Relaxed crystal structures

Zr3Bi (Cmcm), relaxed in r2SCAN:
{"group": "Cmcm", "cell": {"a": 4.239, "b": 21.257, "c": 4.248}, "sites": [["Zr", "4c", 0, 0.1957, 0.25], ["Zr", "4c", 0, 0.5567, 0.25], ["Zr", "4c", 0, 0.9445, 0.25], ["Bi", "4c", 0, 0.3353, 0.25]]}

Zr3Sb (Cmcm), relaxed in r2SCAN:
{"group": "Cmcm", "cell": {"a": 4.134, "b": 20.903, "c": 4.247}, "sites": [["Zr", "4c", 0, 0.1954, 0.25], ["Zr", "4c", 0, 0.5607, 0.25], ["Zr", "4c", 0, 0.9439, 0.25], ["Sb", "4c", 0, 0.3346, 0.25]]}

Zr3Sn (Cmcm), relaxed in r2SCAN:
{"group": "Cmcm", "cell": {"a": 4.183, "b": 21.034, "c": 4.215}, "sites": [["Zr", "4c", 0, 0.1955, 0.25], ["Zr", "4c", 0, 0.5573, 0.25], ["Zr", "4c", 0, 0.9434, 0.25], ["Sn", "4c", 0, 0.3348, 0.25]]}

Zr3In (Cmcm), relaxed in r2SCAN:
{"group": "Cmcm", "cell": {"a": 4.3, "b": 21.068, "c": 4.125}, "sites": [["Zr", "4c", 0, 0.1931, 0.25], ["Zr", "4c", 0, 0.555, 0.25], ["Zr", "4c", 0, 0.9398, 0.25], ["In", "4c", 0, 0.333, 0.25]]}

Zr3Sn (P4/mmm), no spin, relaxed in r2SCAN:
{"group": "P4/mmm", "cell": {"a": 4.188, "c": 21.014}, "sites": [["Zr", "2f", 0, 0.5, 0], ["Zr", "2g", 0, 0, 0.1339], ["Sn", "2h", 0.5, 0.5, 0.1065], ["Zr", "2h", 0.5, 0.5, 0.2466], ["Sn", "2g", 0, 0, 0.2742], ["Zr", "4i", 0, 0.5, 0.3821], ["Zr", "1b", 0, 0, 0.5], ["Zr", "1d", 0.5, 0.5, 0.5]]}

Zr3Sb (P4/mmm), no spin, relaxed in r2SCAN:
{"group": "P4/mmm", "cell": {"a": 4.186, "c": 20.881}, "sites": [["Zr", "2f", 0, 0.5, 0], ["Zr", "2g", 0, 0, 0.1321], ["Sb", "2h", 0.5, 0.5, 0.105], ["Zr", "2h", 0.5, 0.5, 0.2443], ["Sb", "2g", 0, 0, 0.2726], ["Zr", "4i", 0, 0.5, 0.3793], ["Zr", "1b", 0, 0, 0.5], ["Zr", "1d", 0.5, 0.5, 0.5]]}

Zr3In (Pmma), relaxed in r2SCAN:
{"group": "Pmma", "cell": {"a": 4.474, "b": 4.437, "c": 27.096}, "sites": [["In", "2e", 0.25, 0, 0.0426], ["Zr", "2f", 0.25, 0.5, 0.9584], ["Zr", "2e", 0.25, 0, 0.8732], ["Zr", "2f", 0.25, 0.5, 0.1229], ["In", "2e", 0.25, 0, 0.2075], ["Zr", "2f", 0.25, 0.5, 0.7916], ["Zr", "2e", 0.25, 0, 0.7101], ["Zr", "2f", 0.25, 0.5, 0.2908], ["In", "2e", 0.25, 0, 0.3738], ["Zr", "2f", 0.25, 0.5, 0.6276], ["Zr", "2e", 0.25, 0, 0.5426], ["Zr", "2f", 0.25, 0.5, 0.457]]}

Zr3In (Pmma), relaxed in r2SCAN:
{"group": "Pmma", "cell": {"a": 4.467, "b": 4.446, "c": 36.031}, "sites": [["In", "2e", 0.25, 0, 0.032], ["Zr", "2f", 0.25, 0.5, 0.9687], ["Zr", "2e", 0.25, 0, 0.9047], ["Zr", "2f", 0.25, 0.5, 0.0923], ["In", "2e", 0.25, 0, 0.156], ["Zr", "2f", 0.25, 0.5, 0.8433], ["Zr", "2e", 0.25, 0, 0.782], ["Zr", "2f", 0.25, 0.5, 0.2186], ["In", "2e", 0.25, 0, 0.2804], ["Zr", "2f", 0.25, 0.5, 0.7195], ["Zr", "2e", 0.25, 0, 0.6574], ["Zr", "2f", 0.25, 0.5, 0.3424], ["In", "2e", 0.25, 0, 0.4052], ["Zr", "2f", 0.25, 0.5, 0.5959], ["Zr", "2e", 0.25, 0, 0.5321], ["Zr", "2f", 0.25, 0.5, 0.4678]]}

Zr3Sn (Cmcm), no spin, relaxed in r2SCAN:
{"group": "Cmcm", "cell": {"a": 4.278, "b": 39.854, "c": 4.27}, "sites": [["Zr", "4c", 0, 0.5295, 0.25], ["Zr", "4c", 0, 0.9699, 0.25], ["Zr", "4c", 0, 0.0915, 0.25], ["Sn", "4c", 0, 0.4088, 0.25], ["Zr", "4c", 0, 0.6502, 0.25], ["Zr", "4c", 0, 0.8498, 0.25], ["Zr", "4c", 0, 0.2198, 0.25], ["Sn", "4c", 0, 0.2934, 0.25]]}

Zr3Ga (Pmma), relaxed in r2SCAN:
{"group": "Pmma", "cell": {"a": 4.351, "b": 4.294, "c": 35.269}, "sites": [["Ga", "2e", 0.25, 0, 0.0326], ["Zr", "2f", 0.25, 0.5, 0.971], ["Zr", "2e", 0.25, 0, 0.9049], ["Zr", "2f", 0.25, 0.5, 0.0909], ["Ga", "2e", 0.25, 0, 0.155], ["Zr", "2f", 0.25, 0.5, 0.8444], ["Zr", "2e", 0.25, 0, 0.7831], ["Zr", "2f", 0.25, 0.5, 0.2179], ["Ga", "2e", 0.25, 0, 0.2793], ["Zr", "2f", 0.25, 0.5, 0.7207], ["Zr", "2e", 0.25, 0, 0.6588], ["Zr", "2f", 0.25, 0.5, 0.341], ["Ga", "2e", 0.25, 0, 0.4038], ["Zr", "2f", 0.25, 0.5, 0.5971], ["Zr", "2e", 0.25, 0, 0.5339], ["Zr", "2f", 0.25, 0.5, 0.4657]]}

Zr3In (Pm-3n), relaxed in r2SCAN:
{"group": "Pm-3n", "cell": {"a": 5.644}, "sites": [["Zr", "6c", 0.25, 0, 0.5], ["In", "2a", 0, 0, 0]]}
